Relaxed structures: Co(0001) on PbWO4(101) (scheelite structure)

The metal film is strained to fit the substrate, and the learned potential PET-MAD placed it. DFT then relaxed the substrate's upper half and the film's two nearest planes, with the rest of the film rigid.

The substrate's slab alone (48 O, 12 Pb and 12 W atoms), relaxed in r2SCAN+rVV10:
72
Lattice="-5.0111 5.0349 0 -11.2886 -10.0697 0 0 0 27.8354" pbc="T T F"
O -11.074 -6.171 5.5
O -8.982 -1.136 5.5
O -1.878 -1.137 5.5
Pb -15.682 -5.429 5.634
Pb -8.578 -5.429 5.634
Pb -6.486 -0.395 5.634
O -13.804 -6.939 6.036
O -11.712 -1.904 6.036
O -4.608 -1.904 6.036
O -13.634 -4.142 6.412
O -6.531 -4.143 6.412
O -4.438 0.892 6.412
W -12.147 -6.912 6.676
W -10.054 -1.877 6.676
W -2.95 -1.877 6.676
O -11.57 -8.626 6.915
O -9.478 -3.591 6.915
O -7.385 1.444 6.915
O -9.138 -6.584 7.589
O -7.046 -1.549 7.589
O -4.953 3.486 7.589
W -13.569 -3.242 7.921
W -6.465 -3.242 7.921
W -4.372 1.793 7.921
O -12.035 -6.034 8.241
O -9.942 -0.999 8.241
O -2.839 -0.999 8.241
O -11.941 -3.136 8.644
O -4.838 -3.136 8.644
O -2.745 1.899 8.644
O -14.589 -4.162 9.067
O -7.486 -4.162 9.067
O -5.393 0.873 9.067
Pb -10.022 -4.692 9.182
Pb -7.93 0.343 9.182
Pb -0.826 0.343 9.182
Pb -13.491 -6.158 10.389
Pb -11.398 -1.123 10.389
Pb -4.295 -1.123 10.389
O -8.967 -6.832 10.479
O -6.874 -1.797 10.479
O -4.782 3.238 10.479
O -11.64 -7.769 10.931
O -9.548 -2.735 10.931
O -7.455 2.3 10.931
O -11.518 -4.871 11.332
O -9.426 0.164 11.332
O -2.322 0.164 11.332
W -9.999 -7.687 11.645
W -7.907 -2.653 11.645
W -5.814 2.382 11.645
O -14.437 -4.346 11.99
O -7.333 -4.346 11.99
O -5.24 0.689 11.99
O -11.968 -2.27 12.655
O -4.864 -2.27 12.655
O -2.772 2.765 12.655
W -11.388 -3.976 12.89
W -9.295 1.058 12.89
W -2.192 1.058 12.89
O -9.894 -6.746 13.133
O -7.802 -1.711 13.133
O -5.709 3.324 13.133
O -11.815 -8.983 13.52
O -9.722 -3.949 13.52
O -7.63 1.086 13.52
Pb -15.002 -5.494 13.933
Pb -7.898 -5.494 13.933
Pb -5.806 -0.459 13.933
O -12.449 -4.717 14.068
O -5.346 -4.717 14.068
O -3.253 0.318 14.068

The strained film alone (84 Co atoms), relaxed in r2SCAN+rVV10:
84
Lattice="-5.0111 5.0349 0 -11.2886 -10.0697 0 0 0 27.8354" pbc="T T F"
Co -11.593 -9.439 16.306
Co -13.263 -7.76 16.306
Co -10.935 -7.041 16.306
Co -8.606 -6.322 16.306
Co -14.934 -6.082 16.306
Co -12.605 -5.363 16.306
Co -10.277 -4.644 16.306
Co -7.948 -3.924 16.306
Co -14.276 -3.685 16.306
Co -5.62 -3.205 16.306
Co -11.947 -2.965 16.306
Co -3.291 -2.486 16.306
Co -9.618 -2.246 16.306
Co -7.29 -1.527 16.306
Co -4.961 -0.808 16.306
Co -11.289 -0.568 16.306
Co -2.633 -0.088 16.306
Co -8.96 0.151 16.306
Co -6.632 0.871 16.306
Co -4.303 1.59 16.306
Co -5.974 3.268 16.306
Co -11.884 -8.068 18.249
Co -9.556 -7.348 18.249
Co -13.555 -6.389 18.249
Co -11.226 -5.67 18.249
Co -8.898 -4.951 18.249
Co -15.225 -4.711 18.249
Co -6.569 -4.231 18.249
Co -12.896 -3.992 18.249
Co -4.24 -3.512 18.249
Co -10.568 -3.272 18.249
Co -8.239 -2.553 18.249
Co -5.911 -1.834 18.249
Co -12.238 -1.594 18.249
Co -3.582 -1.115 18.249
Co -9.91 -0.875 18.249
Co -1.254 -0.395 18.249
Co -7.581 -0.156 18.249
Co -5.253 0.564 18.249
Co -2.924 1.283 18.249
Co -6.923 2.242 18.249
Co -4.595 2.961 18.249
Co -11.596 -9.444 20.307
Co -13.266 -7.765 20.307
Co -10.938 -7.046 20.307
Co -8.609 -6.327 20.307
Co -14.937 -6.087 20.307
Co -12.608 -5.368 20.307
Co -10.28 -4.648 20.307
Co -7.951 -3.929 20.307
Co -14.279 -3.689 20.307
Co -5.623 -3.21 20.307
Co -11.95 -2.97 20.307
Co -3.294 -2.491 20.307
Co -9.622 -2.251 20.307
Co -7.293 -1.532 20.307
Co -4.965 -0.812 20.307
Co -11.292 -0.573 20.307
Co -2.636 -0.093 20.307
Co -8.963 0.147 20.307
Co -6.635 0.866 20.307
Co -4.306 1.585 20.307
Co -5.977 3.263 20.307
Co -11.933 -8.085 22.311
Co -9.605 -7.366 22.311
Co -13.604 -6.407 22.311
Co -11.275 -5.687 22.311
Co -8.947 -4.968 22.311
Co -15.274 -4.728 22.311
Co -6.618 -4.249 22.311
Co -12.946 -4.009 22.311
Co -4.29 -3.53 22.311
Co -10.617 -3.29 22.311
Co -8.289 -2.571 22.311
Co -5.96 -1.851 22.311
Co -12.287 -1.611 22.311
Co -3.632 -1.132 22.311
Co -9.959 -0.892 22.311
Co -1.303 -0.413 22.311
Co -7.63 -0.173 22.311
Co -5.302 0.546 22.311
Co -2.973 1.266 22.311
Co -6.972 2.225 22.311
Co -4.644 2.944 22.311
